Relaxed structures: Mg3Cu3As4

In Mg3Cu3As4, every As atom was replaced by P, Sb or Bi. Each began in the structure of Mg3Cu3As4, and the atoms and the lattice relaxed within its symmetry.

Mg3Cu3As4 (P-43m), relaxed in r2SCAN (VASP):
{"group": "P-43m", "cell": {"a": 5.821}, "sites": [["As", "4e", 0.2814, 0.2814, 0.2814], ["Cu", "3c", 0, 0.5, 0.5], ["Mg", "3d", 0, 0, 0.5]]}

Mg3Cu3As4 (P-43m), relaxed in PBEsol (GPAW):
{"group": "P-43m", "cell": {"a": 5.812}, "sites": [["As", "4e", 0.2883, 0.2883, 0.2883], ["Cu", "3c", 0, 0.5, 0.5], ["Mg", "3d", 0, 0, 0.5]]}

Mg3Cu3P4 (P-43m), relaxed in r2SCAN (VASP):
{"group": "P-43m", "cell": {"a": 5.612}, "sites": [["Cu", "3c", 0, 0.5, 0.5], ["Mg", "3d", 0, 0, 0.5], ["P", "4e", 0.2822, 0.2822, 0.2822]]}

Mg3Cu3Sb4 (P-43m), unstable to distortion according to a learned potential, relaxed in r2SCAN (VASP):
{"group": "P-43m", "cell": {"a": 6.234}, "sites": [["Cu", "3c", 0, 0.5, 0.5], ["Mg", "3d", 0, 0, 0.5], ["Sb", "4e", 0.2851, 0.2851, 0.2851]]}

Mg3Cu3Sb4 (P-43m), unstable to distortion according to a learned potential, relaxed in PBEsol (GPAW):
{"group": "P-43m", "cell": {"a": 6.197}, "sites": [["Cu", "3c", 0, 0.5, 0.5], ["Mg", "3d", 0, 0, 0.5], ["Sb", "4e", 0.2908, 0.2908, 0.2908]]}

Mg3Cu3Bi4 (P-43m), unstable to distortion according to a learned potential, relaxed in r2SCAN (VASP):
{"group": "P-43m", "cell": {"a": 6.418}, "sites": [["Bi", "4e", 0.2853, 0.2853, 0.2853], ["Cu", "3c", 0, 0.5, 0.5], ["Mg", "3d", 0, 0, 0.5]]}

Mg3Cu3Bi4 (P-43m), unstable to distortion according to a learned potential, relaxed in PBEsol (GPAW):
{"group": "P-43m", "cell": {"a": 6.393}, "sites": [["Bi", "4e", 0.2907, 0.2907, 0.2907], ["Cu", "3c", 0, 0.5, 0.5], ["Mg", "3d", 0, 0, 0.5]]}

Mg3Cu3P4 (P-43m), held on the lattice of Mg3Cu3As4, relaxed in r2SCAN (VASP):
{"group": "P-43m", "cell": {"a": 5.821}, "sites": [["Cu", "3c", 0, 0.5, 0.5], ["Mg", "3d", 0, 0, 0.5], ["P", "4e", 0.2796, 0.2796, 0.2796]]}

Mg3Cu3P4 (P-43m), held on the lattice of Mg3Cu3As4, relaxed in PBEsol (GPAW):
{"group": "P-43m", "cell": {"a": 5.812}, "sites": [["Cu", "3c", 0, 0.5, 0.5], ["Mg", "3d", 0, 0, 0.5], ["P", "4e", 0.2864, 0.2864, 0.2864]]}
